Relaxed structures from a DFT study of the I2 stacking fault on (0001) in a random wurtzite Al0.833B0.167N alloy

They can include metastable forms and reference structures, such as a clean host or a free molecule. Learned potentials proposed many of the starting structures, and made any amorphous part.

The alloy (Al60B12N72), relaxed in r2SCAN:
144
Lattice="9.0592 -5.2303 0 0 10.4606 0 -1.5099 -0.8717 14.6235" pbc="T T T"
B 7.517 -2.61 0.157
Al 8.955 -0.074 0.22
B 6.046 -0.036 0.238
Al 4.624 -2.583 0.264
Al -0.027 0.021 0.329
Al 3.088 0.027 0.303
Al 1.451 2.626 0.267
Al 4.606 2.597 0.321
Al 2.982 5.232 0.296
Al 6.061 5.257 0.308
Al 1.454 7.869 0.335
Al 7.534 2.586 0.389
N 7.546 -2.675 1.885
N 6.097 -0.002 1.902
N 4.502 -2.658 2.137
N 1.516 2.586 2.113
N -0.038 5.196 2.083
N 0.019 -0.172 2.231
N 3.057 0.031 2.173
N 4.734 2.716 2.222
N 6.025 5.055 2.224
N 2.946 5.225 2.179
N 7.54 2.778 2.317
N 1.286 7.93 2.253
Al 6.071 -1.755 2.6
Al 7.549 -4.421 2.699
Al 4.628 0.889 2.705
Al 7.573 0.89 2.725
Al 0.006 3.467 2.742
Al 2.96 -1.735 2.751
Al 1.512 0.873 2.788
Al 3.029 3.451 2.772
B 6.073 3.513 2.785
Al 4.5 6.037 2.765
Al 1.398 6.095 2.79
B -0.044 8.782 2.802
N 6.022 3.475 4.414
N 0.004 8.801 4.43
N 6.076 -1.754 4.479
N 7.564 -4.301 4.553
N 2.983 -1.707 4.613
N 7.737 0.733 4.618
N 4.587 0.86 4.58
N 2.857 3.349 4.646
N 4.437 6.053 4.632
N 1.514 1.124 4.659
N 0.162 3.574 4.697
N 1.329 5.99 4.683
Al 4.534 -2.605 5.144
Al 7.581 2.595 5.055
Al 6.052 5.228 5.115
Al 1.448 7.824 5.137
Al 7.617 -2.554 5.156
Al 6.106 -0.033 5.158
Al 0.041 0.1 5.184
Al 2.996 0.086 5.212
B 1.591 2.618 5.244
Al 4.495 2.618 5.175
Al 2.904 5.111 5.224
B 0.041 5.179 5.21
N -0.021 5.194 6.848
N 4.529 -2.602 7.013
N 7.547 -2.578 6.986
N 5.985 0.009 6.993
N 1.67 2.541 6.988
N 7.539 2.642 6.967
N 6.103 5.246 6.989
N 1.496 7.815 7.008
N 0.176 0.145 7.088
N 2.87 0.103 7.1
N 4.39 2.698 7.086
N 3 4.982 7.091
Al 0.048 3.439 7.543
Al 7.589 -4.275 7.645
Al 2.994 -1.725 7.603
Al 7.522 0.848 7.578
B 1.575 0.899 7.603
B 3.031 3.427 7.605
Al 6.01 3.516 7.612
Al 1.49 6.023 7.563
Al 4.516 6.057 7.557
Al 0.017 8.772 7.602
Al 6.061 -1.72 7.661
Al 4.496 0.891 7.654
N 1.547 0.877 9.229
N 3.022 3.442 9.249
N 1.447 6.051 9.44
N 4.525 6.14 9.4
N 7.495 -4.094 9.543
N 3.059 -1.783 9.466
N 4.731 0.713 9.531
N 7.374 0.761 9.512
N -0.182 3.395 9.483
N 6.041 3.545 9.473
N -0.035 8.742 9.465
N 6.189 -1.656 9.551
Al 1.478 2.609 9.922
Al 3.054 -0.019 9.99
Al -0.022 0.102 9.989
Al 4.554 2.553 10.005
Al 7.506 2.578 10.046
Al -0.089 5.175 10.045
Al 3.048 5.225 10.003
Al 1.508 7.835 10.04
Al 4.623 -2.606 10.089
B 7.479 -2.512 10.076
B 6.085 -0.126 10.09
Al 6.008 5.317 10.078
N 7.379 -2.502 11.76
N 6.028 -0.249 11.771
N 3.001 -0.02 11.85
N 1.528 2.66 11.798
N -0.056 0.083 11.873
N 4.529 2.556 11.88
N 7.523 2.612 11.899
N 0.036 5.26 11.885
N 3.227 5.364 11.941
N 1.556 7.882 11.907
N 4.709 -2.719 11.979
N 5.866 5.324 11.954
Al 7.432 -4.257 12.446
B 6.012 -1.844 12.406
Al 4.569 0.759 12.444
Al 7.506 0.811 12.442
Al -0.052 3.492 12.386
Al 3.136 -1.761 12.491
Al 1.518 0.908 12.459
Al 3.06 3.534 12.462
Al 6.001 3.512 12.483
Al 1.571 6.129 12.484
B 4.635 6.147 12.514
Al -0.001 8.754 12.457
N 4.688 -4.283 14.208
N 5.931 -1.864 14.184
N 7.364 -4.252 14.342
N 0.018 -1.692 14.334
N 7.511 0.845 14.32
N 1.521 0.911 14.331
N -0.035 3.483 14.254
N 3.031 3.498 14.327
N 6.028 3.454 14.348
N 3.207 -1.645 14.379
N 4.576 0.646 14.363
N 1.526 6.15 14.362

The alloy (Al60B12N72), relaxed in r2SCAN:
144
Lattice="9.0592 -5.2303 0 0 10.4606 0 0 1.7434 14.6252" pbc="T T T"
Al 7.562 -2.595 0.225
Al 6.15 0.026 0.239
B 9.012 -0.014 0.225
Al 2.988 0.024 0.349
Al 1.486 2.622 0.33
Al 4.611 2.641 0.291
B 7.563 2.555 0.301
Al 2.953 5.238 0.269
Al 6.103 5.234 0.297
Al 1.42 7.791 0.272
Al 4.524 7.844 0.26
Al 9.047 5.218 0.388
N 9.047 -0.09 1.91
N 7.581 2.614 1.944
N 6.015 -0.042 2.12
N 3.016 5.197 2.115
N 1.473 7.812 2.12
N 7.522 -2.801 2.168
N 1.527 2.43 2.229
N 4.564 2.647 2.164
N 6.227 5.349 2.201
N 4.471 7.836 2.151
N 2.808 0.081 2.261
N 9.048 5.394 2.312
Al 7.575 0.853 2.614
Al 6.016 -1.808 2.747
Al 9.047 -1.832 2.691
Al 4.479 0.883 2.749
Al 6.122 3.52 2.706
Al 0.015 8.737 2.736
B 1.47 0.932 2.804
Al 3.017 3.483 2.784
Al 1.51 6.074 2.755
Al 4.528 6.07 2.766
B 7.57 6.132 2.762
Al 2.923 8.708 2.791
N 1.514 0.953 4.43
N 7.524 6.096 4.4
N 7.583 0.857 4.488
N 0.008 3.534 4.547
N 5.947 -1.792 4.618
N 4.496 0.911 4.613
N 6.091 3.484 4.58
N 4.362 5.969 4.642
N 0.183 8.581 4.624
N 3.02 3.738 4.657
N 1.669 6.182 4.703
N 2.844 8.603 4.684
Al 0.026 10.443 5.048
Al 7.556 -2.619 5.117
Al 2.961 -0.022 5.135
Al 6.041 0.007 5.147
Al 7.609 2.583 5.156
Al 1.548 2.714 5.185
Al 4.503 2.704 5.214
B 3.095 5.234 5.242
Al 6 5.239 5.174
Al 0.063 5.283 5.158
Al 4.418 7.728 5.226
B 1.549 7.794 5.212
N 1.488 7.807 6.843
N 7.609 -2.598 6.988
N 3.007 -0.029 7.009
N 6.035 0.012 7.015
N 9.056 0.032 6.988
N 7.49 2.623 6.991
N 3.18 5.156 6.986
N 9.044 5.258 6.955
N 4.379 2.72 7.102
N 1.685 2.761 7.091
N 5.898 5.317 7.087
N 4.512 7.601 7.095
Al 1.558 6.053 7.542
Al 6.029 -1.785 7.569
Al 1.521 0.923 7.594
Al 4.505 0.893 7.61
B 3.09 3.519 7.606
Al 9.03 3.464 7.568
B 4.534 6.041 7.604
Al 7.522 6.133 7.61
Al 2.995 8.638 7.559
Al 7.569 0.894 7.66
Al 6.005 3.509 7.653
Al 0.038 3.567 7.65
N 3.064 3.497 9.237
N 4.521 6.057 9.246
N 6.044 -1.698 9.414
N 2.946 8.662 9.435
N 4.574 0.837 9.478
N 1.466 0.888 9.452
N 7.703 0.959 9.548
N 6.243 3.339 9.53
N 8.883 3.375 9.497
N 1.328 6.008 9.477
N 7.56 6.163 9.468
N 9.009 -1.485 9.55
Al 2.978 5.228 9.944
Al 3.011 -0.011 10.022
Al 4.574 2.604 10.004
Al 1.499 2.703 9.974
Al 6.064 5.187 9.987
Al 4.555 7.842 9.981
Al 7.52 -2.537 10.098
Al 6.143 0.018 10.114
B 9.004 0.101 10.068
B 7.604 2.5 10.077
Al 9.014 5.182 10.055
Al 1.408 7.785 10.051
N 8.907 0.108 11.745
N 7.55 2.378 11.746
N 1.484 2.67 11.845
N 6.035 5.214 11.849
N 3.013 5.289 11.84
N 3.05 0.031 11.876
N 4.54 2.619 11.877
N 9.03 5.195 11.914
N 1.52 7.869 11.896
N 4.727 7.983 11.894
N 7.385 -2.539 11.988
N 6.241 -0.067 12.019
Al 8.99 -1.673 12.423
B 7.608 0.834 12.366
Al 6.11 3.445 12.423
Al 1.423 6.121 12.446
Al 3.073 8.738 12.442
B 6.113 -1.724 12.515
Al 1.503 0.89 12.467
Al 4.611 0.852 12.477
Al 8.993 3.399 12.496
Al 3.028 3.519 12.467
Al 7.523 6.091 12.528
Al 4.568 6.172 12.457
N 6.058 -1.74 14.137
N 7.724 0.941 14.173
N 1.49 0.863 14.345
N 0.003 3.463 14.3
N 3.047 3.533 14.335
N 6.235 3.576 14.347
N 4.533 6.142 14.328
N 2.99 8.727 14.297
N 4.558 0.919 14.351
N 8.897 3.365 14.4
N 7.584 5.889 14.417
N 1.318 6.184 14.352

The alloy (Al60B12N72), relaxed in r2SCAN:
144
Lattice="9.0592 -5.2303 0 0 10.4606 0 1.5099 -0.8717 14.6221" pbc="T T T"
Al 7.603 -2.551 0.188
B 9.074 -0.066 0.22
Al 6.143 0.015 0.228
Al 9.086 -5.22 0.344
Al 4.506 -2.597 0.314
Al 3.005 0.004 0.339
B 1.468 2.606 0.309
Al 4.495 2.623 0.257
Al 7.619 2.597 0.325
Al 2.927 5.166 0.282
Al 6.012 5.268 0.258
Al 1.497 7.812 0.388
N 9.064 -0.018 1.898
N 1.523 2.543 1.961
N 7.484 -2.639 2.077
N 6.082 0.032 2.119
N 4.55 2.594 2.106
N 2.977 5.195 2.126
N 5.963 5.257 2.149
N 3.043 -0.182 2.237
N 7.745 2.723 2.226
N 9.045 5.049 2.245
N 4.318 7.926 2.242
N 1.492 7.999 2.317
Al 9.067 -1.766 2.595
Al 5.971 -1.719 2.738
Al 1.517 0.791 2.725
Al 7.626 0.895 2.701
Al 1.505 6.107 2.726
Al 7.516 6.058 2.746
B 2.98 -1.686 2.8
Al 4.544 0.874 2.768
Al 3.042 3.463 2.768
Al 6.051 3.476 2.761
B 9.085 3.511 2.794
Al 4.417 6.106 2.797
N 3.025 -1.669 4.426
N 9.037 3.471 4.42
N 9.082 -1.761 4.475
N 6 -1.7 4.604
N 1.526 0.919 4.571
N 7.597 0.861 4.577
N 4.537 1.124 4.647
N 5.877 3.361 4.639
N 1.686 5.956 4.62
N 7.453 6.063 4.617
N 3.187 3.565 4.709
N 4.349 5.992 4.688
Al 9.064 -5.234 5.114
Al 7.544 -2.603 5.15
Al 1.538 7.819 5.052
Al 4.47 7.825 5.139
Al 9.113 -0.037 5.158
Al 3.067 0.095 5.183
Al 6.011 0.088 5.215
B 4.606 2.625 5.239
Al 7.508 2.618 5.175
Al 1.571 2.672 5.154
Al 5.926 5.119 5.226
B 3.059 5.177 5.215
N 2.997 5.193 6.842
N 9.116 -5.212 6.988
N 7.543 -2.6 7.017
N 9 0.009 6.995
N 4.691 2.542 6.98
N 1.503 2.653 6.983
N 4.518 7.816 7.01
N 1.497 7.87 6.962
N 3.197 0.142 7.088
N 5.888 0.103 7.102
N 7.409 2.7 7.091
N 6.023 4.988 7.093
Al 3.068 3.438 7.536
Al 3.032 -1.695 7.599
Al 6.013 -1.723 7.615
B 4.596 0.898 7.604
Al 1.549 0.955 7.64
B 6.043 3.427 7.602
Al 9.034 3.521 7.612
Al 4.505 6.022 7.559
Al 1.483 6.076 7.575
Al 7.538 6.062 7.57
Al 9.079 -1.72 7.663
Al 7.512 0.891 7.657
N 4.566 0.877 9.227
N 6.028 3.444 9.242
N 7.555 -4.309 9.414
N 4.457 6.043 9.432
N 6.08 -1.779 9.483
N 7.746 0.722 9.537
N 1.466 1.136 9.539
N 2.841 3.39 9.467
N 9.075 3.559 9.476
N 1.341 5.985 9.508
N 2.977 8.726 9.458
N 9.215 -1.654 9.55
Al 4.486 2.605 9.934
Al 6.065 -0.01 10.005
Al 3.002 0.084 9.972
Al 7.572 2.577 9.973
Al 6.066 5.231 9.985
Al 4.521 7.823 10.029
Al 9.041 -5.128 10.099
Al 7.654 -2.592 10.114
B 9.119 -0.117 10.083
B 1.462 2.716 10.066
Al 2.932 5.155 10.058
Al 1.464 7.792 10.061
N 9.064 -0.23 11.747
N 1.367 2.729 11.741
N 2.972 0.032 11.843
N 4.52 2.647 11.819
N 7.547 2.608 11.83
N 4.557 -2.608 11.885
N 6.002 0.002 11.877
N 3.065 5.211 11.906
N 6.244 5.37 11.9
N 1.472 7.796 11.926
N 8.916 -5.101 11.994
N 7.75 -2.671 12.015
B 9.131 -1.765 12.374
Al 7.586 0.826 12.382
Al 6.064 3.544 12.427
B 7.624 -4.304 12.516
Al 6.116 -1.769 12.469
Al 4.485 0.901 12.494
Al 1.475 0.967 12.46
Al 2.95 3.459 12.474
Al 9.024 3.528 12.476
Al 1.49 5.987 12.482
Al 4.593 6.107 12.482
Al 3.013 8.712 12.465
N 9.25 -1.653 14.133
N 7.568 -4.309 14.151
N 6.069 -1.704 14.335
N 7.58 0.902 14.276
N 6.004 3.502 14.279
N 9.073 3.502 14.341
N 3.016 8.683 14.339
N 1.674 0.956 14.381
N 4.348 0.968 14.387
N 2.862 3.363 14.389
N 1.543 5.869 14.381
N 4.516 6.076 14.354

The alloy (Al60B12N72), relaxed in r2SCAN:
144
Lattice="9.0592 -5.2303 0 0 10.4606 0 0 -1.7434 14.6733" pbc="T T T"
Al 6.164 -1.676 0.145
Al 7.56 -4.286 0.196
Al 4.587 0.836 0.239
B 7.642 0.819 0.23
Al 4.557 6.107 0.224
Al 2.965 -1.742 0.303
B 9.046 -1.59 0.293
Al 1.456 0.976 0.258
Al 6.13 3.37 0.297
Al 9.019 3.416 0.336
Al 2.99 3.494 0.275
Al 1.435 6.102 0.309
N 6.024 -1.74 2.048
N 0.039 3.565 1.96
N 7.55 -4.379 2.069
N 4.513 0.84 2.099
N 1.465 0.92 2.132
N 7.586 1.04 2.082
N 3.063 3.53 2.137
N 4.553 6.095 2.118
N 2.802 -1.789 2.213
N 6.234 3.339 2.201
N 9.056 3.304 2.244
N 1.523 6.322 2.205
Al 7.579 -2.596 2.622
Al 9.052 -5.305 2.71
Al 4.478 -2.587 2.707
Al 6.09 0.036 2.661
B 7.6 2.528 2.7
Al 6.066 5.163 2.715
Al 0.028 5.302 2.694
Al 2.965 0.037 2.754
Al 4.556 2.572 2.755
Al 1.532 2.681 2.768
Al 2.995 5.279 2.772
B 1.458 7.847 2.751
N 7.544 2.537 4.386
N 1.515 7.897 4.416
N 7.579 -2.64 4.498
N 4.493 -2.578 4.592
N 0.005 0.008 4.571
N 6.067 -0.014 4.558
N 3.008 0.255 4.645
N 4.371 2.481 4.639
N 0.197 5.087 4.605
N 5.963 5.16 4.602
N 1.672 2.714 4.711
N 2.867 5.13 4.675
Al 6.037 -3.495 5.144
Al 7.605 -0.901 5.131
Al 0.069 1.778 5.144
Al 7.558 4.303 5.118
Al 0.041 6.934 5.083
Al 1.553 -0.798 5.186
Al 4.49 -0.785 5.207
Al 6.001 1.73 5.176
B 3.096 1.75 5.22
Al 4.425 4.236 5.231
B 1.559 4.312 5.199
Al 2.964 6.953 5.151
N 1.493 4.325 6.842
N 6.025 -3.488 7.015
N 7.49 -0.858 6.973
N 3.184 1.663 6.996
N 0.002 1.767 6.976
N 9.046 1.768 6.982
N 7.602 4.358 6.996
N 3.002 6.939 7.022
N 4.372 -0.772 7.102
N 1.69 -0.736 7.093
N 5.895 1.824 7.093
N 4.509 4.105 7.104
Al 1.562 2.565 7.522
Al 4.497 -2.597 7.605
Al 7.57 -2.596 7.618
B 3.083 0.028 7.608
Al 6 0.016 7.639
Al 9.034 -0.031 7.562
Al 0.039 0.071 7.632
B 4.53 2.541 7.607
Al 7.515 2.635 7.628
Al 2.995 5.144 7.571
Al 6.024 5.175 7.571
Al 1.523 7.897 7.614
N 3.052 0.005 9.25
N 4.521 2.559 9.266
N 6.032 5.265 9.423
N 9.007 -4.968 9.532
N 4.55 -2.653 9.472
N 7.699 -2.526 9.502
N 6.239 -0.156 9.515
N 8.885 -0.113 9.491
N 1.329 2.521 9.461
N 7.549 2.676 9.493
N 2.944 5.164 9.455
N 1.46 7.866 9.475
B 9.02 -3.386 10.011
B 7.603 -0.969 10.023
Al 4.562 -0.887 10.001
Al 1.481 -0.778 10.003
Al 2.971 1.737 9.952
Al 6.058 1.682 10.009
Al 4.549 4.338 10.003
Al 2.997 6.953 10.039
Al 6.123 -3.463 10.057
Al 9.009 1.693 10.062
Al 1.405 4.286 10.068
Al 7.524 4.45 10.1
N 8.893 -3.346 11.692
N 7.555 -1.114 11.689
N 4.513 -0.884 11.873
N 1.427 -0.797 11.892
N 6.042 1.676 11.884
N 9.018 1.7 11.921
N 2.997 1.793 11.853
N 1.521 4.362 11.925
N 4.731 4.466 11.938
N 3.027 6.987 11.898
N 6.26 -3.47 11.967
N 7.386 4.46 11.994
B 7.573 -2.637 12.063
Al 6.107 -0.123 12.447
Al 8.949 -5.064 12.485
Al 4.593 -2.65 12.479
Al 8.991 -0.097 12.495
Al 3.01 0.021 12.481
Al 1.412 2.617 12.5
Al 4.569 2.625 12.497
Al 7.515 2.63 12.507
Al 3.065 5.238 12.496
B 6.099 5.175 12.547
Al 1.477 7.866 12.494
N 6.045 5.263 14.118
N 4.528 -2.656 14.335
N 3.052 0.003 14.334
N 9.023 -4.922 14.371
N 6.265 -0.185 14.354
N 8.89 -0.1 14.382
N 1.36 2.558 14.408
N 4.574 2.562 14.364
N 7.566 2.635 14.362
N 2.978 5.205 14.355
N 1.441 7.88 14.369
N 7.763 -2.462 14.518

The alloy (Al60B12N72), relaxed in r2SCAN:
144
Lattice="9.0592 -5.2303 0 0 10.4606 0 1.5099 0.8717 14.6188" pbc="T T T"
Al 6.167 -1.699 0.152
B 9.075 -1.691 0.228
B 7.591 0.853 0.237
Al 6.058 3.414 0.249
Al 4.565 6.124 0.23
Al 7.599 -4.314 0.274
Al 3.02 -1.689 0.327
Al 4.545 0.846 0.321
Al 1.48 0.898 0.344
Al 2.963 3.501 0.293
Al 9.03 3.489 0.323
Al 1.438 6.074 0.274
N 9.058 -1.752 1.885
N 7.529 0.857 1.889
N 6.075 -1.769 2.074
N 6.017 3.428 2.112
N 4.603 6.138 2.11
N 1.542 6.16 2.144
N 4.317 0.819 2.224
N 2.981 3.53 2.158
N 9.087 3.64 2.23
N 7.748 5.976 2.197
N 3.038 8.937 2.229
N 1.495 0.701 2.257
Al 9.051 -0.015 2.593
Al 7.594 -2.661 2.675
Al 5.992 0.005 2.665
Al 1.478 2.564 2.682
Al 7.57 2.601 2.685
Al 6.083 5.177 2.747
B 2.969 0.006 2.766
Al 4.471 2.636 2.778
B 9.105 5.169 2.759
Al 3.081 5.285 2.807
Al 1.567 7.915 2.787
Al 4.528 7.886 2.757
N 3.013 0.06 4.425
N 9.045 5.171 4.412
N 9.056 -0.037 4.474
N 1.491 2.643 4.548
N 7.476 -2.672 4.571
N 6.004 0.034 4.556
N 7.564 2.573 4.567
N 5.884 5.09 4.634
N 4.51 2.866 4.659
N 3.193 5.324 4.734
N 1.709 7.712 4.666
N 4.381 7.743 4.669
Al 9.056 -3.524 5.123
Al 4.474 -0.889 5.139
Al 7.532 -0.882 5.145
Al 9.109 1.698 5.144
Al 1.564 4.406 5.14
Al 1.544 9.562 5.115
Al 3.04 1.831 5.184
Al 5.984 1.816 5.216
Al 7.505 4.333 5.182
B 4.602 4.368 5.238
B 3.074 6.932 5.227
Al 5.943 6.852 5.217
N 3.01 6.942 6.855
N 9.11 -3.479 6.996
N 4.518 -0.9 7.012
N 7.534 -0.87 7.012
N 8.998 1.747 6.986
N 4.693 4.281 6.993
N 1.502 4.392 6.975
N 1.494 9.616 7.001
N 5.881 1.836 7.105
N 3.188 1.885 7.089
N 7.406 4.432 7.093
N 6.028 6.725 7.091
Al 3.067 5.182 7.533
Al 7.534 -2.662 7.579
Al 6.013 0.014 7.62
Al 3.036 0.055 7.61
B 4.592 2.642 7.607
Al 1.543 2.697 7.641
B 6.042 5.159 7.605
Al 9.02 5.257 7.629
Al 1.482 7.811 7.577
Al 4.514 7.763 7.567
Al 9.073 0.017 7.651
Al 7.51 2.624 7.653
N 4.563 2.619 9.234
N 6.031 5.181 9.254
N 7.545 -2.57 9.423
N 4.456 7.785 9.444
N 2.976 0.02 9.467
N 6.079 -0.043 9.483
N 9.207 0.087 9.541
N 7.747 2.458 9.529
N 1.458 2.881 9.536
N 2.836 5.141 9.473
N 9.057 5.294 9.489
N 1.334 7.728 9.507
Al 4.483 4.35 9.933
Al 4.517 -0.891 10.03
Al 6.07 1.727 9.998
Al 2.994 1.84 9.985
Al 7.566 4.298 10.001
Al 6.062 6.965 10
Al 9.036 -3.39 10.092
Al 7.652 -0.853 10.123
B 9.111 1.62 10.078
B 1.45 4.469 10.063
Al 2.921 6.908 10.067
Al 1.46 9.54 10.05
N 9.062 1.503 11.74
N 1.357 4.49 11.728
N 4.518 4.394 11.822
N 4.544 -0.853 11.882
N 6.021 1.727 11.862
N 2.958 1.812 11.863
N 7.544 4.305 11.872
N 3.033 6.987 11.928
N 6.232 7.096 11.922
N 1.467 9.563 11.907
N 8.909 -3.369 11.974
N 7.747 -0.938 12.026
B 9.139 -0.013 12.391
Al 7.604 2.503 12.429
Al 2.94 5.22 12.445
Al 6.065 5.265 12.449
B 7.642 -2.583 12.529
Al 2.999 0.023 12.451
Al 6.109 -0.037 12.468
Al 4.522 2.632 12.474
Al 1.43 2.756 12.457
Al 9.016 5.271 12.469
Al 1.436 7.771 12.479
Al 4.581 7.867 12.481
N 7.59 -2.599 14.135
N 9.253 0.089 14.19
N 2.984 0.021 14.313
N 6.071 -0.011 14.317
N 7.727 2.451 14.333
N 4.54 2.613 14.336
N 1.516 2.859 14.348
N 2.854 5.143 14.333
N 6.025 5.205 14.302
N 9.052 5.258 14.321
N 4.493 7.856 14.348
N 10.386 2.542 14.376

The alloy (Al60B12N72), relaxed in r2SCAN:
144
Lattice="9.0592 -5.2303 0 0 10.4606 0 -1.5099 0.8717 14.6186" pbc="T T T"
Al 6.164 -1.709 0.119
B 7.62 0.874 0.248
B -0.013 3.573 0.236
Al 7.544 -4.323 0.307
Al 3.027 -1.746 0.293
Al 1.421 0.93 0.313
Al 4.581 0.857 0.26
Al 2.96 3.469 0.273
Al 6.085 3.455 0.318
Al 1.437 6.057 0.275
Al 4.593 6.069 0.274
Al -0.027 8.733 0.326
N 7.578 0.901 1.916
N -0.041 3.536 1.91
N 6.07 -1.787 2.022
N 4.503 0.897 2.124
N 2.993 3.465 2.127
N 1.548 6.136 2.135
N 1.27 0.83 2.22
N 6.07 3.635 2.225
N 7.538 5.926 2.237
N 4.746 5.975 2.193
N 3.027 8.709 2.176
N 0.01 8.92 2.223
Al 6.064 -0.013 2.616
Al 7.571 -2.674 2.655
Al 2.939 0.03 2.74
Al 7.599 2.642 2.725
Al 1.423 2.668 2.712
Al 0.022 5.254 2.706
Al 4.575 7.795 2.715
Al 4.54 2.655 2.752
Al 3.054 5.206 2.756
B 6.094 5.173 2.752
Al 1.479 7.876 2.796
B -0.062 10.461 2.756
N -0.006 0.047 4.418
N 6.034 5.179 4.406
N 7.576 -2.586 4.525
N 6.069 -0.027 4.492
N 2.97 0.047 4.614
N 7.747 2.451 4.615
N 4.544 2.609 4.619
N 1.478 2.882 4.614
N 2.864 5.109 4.637
N 4.463 7.791 4.603
N 0.167 5.311 4.684
N 1.353 7.74 4.691
Al 7.621 -0.83 5.144
Al 7.584 4.313 5.089
Al 6.065 6.947 5.111
Al 4.522 -0.868 5.153
Al 6.089 1.705 5.153
Al 0.038 1.821 5.176
Al 2.955 1.842 5.224
B 1.568 4.381 5.196
Al 4.486 4.364 5.201
B 0.05 6.92 5.204
Al 2.924 6.861 5.235
Al 1.447 9.567 5.163
N -0.017 6.93 6.842
N 6.103 -3.477 6.987
N 4.52 -0.864 7.019
N 7.549 -0.843 6.977
N 5.984 1.749 6.992
N 1.668 4.282 6.994
N 7.537 4.374 6.984
N 1.494 9.555 7.03
N 2.857 1.845 7.111
N 0.176 1.88 7.084
N 4.387 4.443 7.104
N 3.007 6.727 7.103
Al 0.05 5.178 7.539
Al 7.592 -2.536 7.641
Al 2.993 0.018 7.62
Al 0.013 0.052 7.611
B 1.572 2.645 7.609
Al 4.492 2.629 7.649
Al 7.525 2.576 7.581
B 3.021 5.162 7.611
Al 6.01 5.258 7.622
Al 1.486 7.756 7.567
Al 4.522 7.8 7.572
Al 6.061 0.017 7.652
N 1.54 2.618 9.243
N 3.01 5.178 9.255
N 4.528 -2.57 9.418
N 1.434 7.78 9.445
N 7.499 -2.349 9.536
N 3.058 -0.042 9.488
N 6.19 0.088 9.542
N 4.729 2.458 9.527
N 7.377 2.498 9.51
N -0.184 5.14 9.478
N 6.043 5.294 9.482
N -0.045 10.482 9.47
Al 1.463 4.35 9.938
Al 3.054 1.73 10
Al -0.03 1.839 9.993
Al 4.55 4.3 9.992
Al 3.044 6.961 9.992
Al 1.495 9.565 10.03
Al 6.016 -3.392 10.088
Al 4.634 -0.854 10.119
B 7.489 -0.762 10.064
B 6.093 1.623 10.076
Al 7.5 4.31 10.054
Al -0.098 6.907 10.072
N 7.394 -0.739 11.728
N 6.046 1.507 11.74
N 1.499 4.391 11.829
N 1.521 -0.866 11.888
N 3.009 1.732 11.87
N -0.077 1.812 11.873
N 4.531 4.307 11.861
N 7.508 4.333 11.91
N 0.016 6.982 11.932
N 3.217 7.082 11.911
N 5.881 -3.374 11.967
N 4.727 -0.934 12.024
B 6.119 -0.005 12.382
Al 4.597 2.52 12.434
Al -0.082 5.215 12.446
B 4.608 -2.606 12.523
Al 7.444 -2.47 12.467
Al -0.02 0.02 12.458
Al 3.088 -0.04 12.455
Al 7.482 2.543 12.481
Al 1.496 2.624 12.467
Al 3.054 5.254 12.453
Al 5.997 5.271 12.47
Al 1.575 7.845 12.483
N 4.547 -2.616 14.123
N 6.234 0.108 14.199
N -0.024 0.023 14.324
N 3.047 -0.016 14.301
N 4.742 2.491 14.346
N 1.504 2.587 14.326
N -0.172 5.129 14.335
N 3.017 5.169 14.309
N 6.041 5.267 14.317
N 7.495 -2.353 14.363
N 7.387 2.552 14.377
N 1.502 7.797 14.351
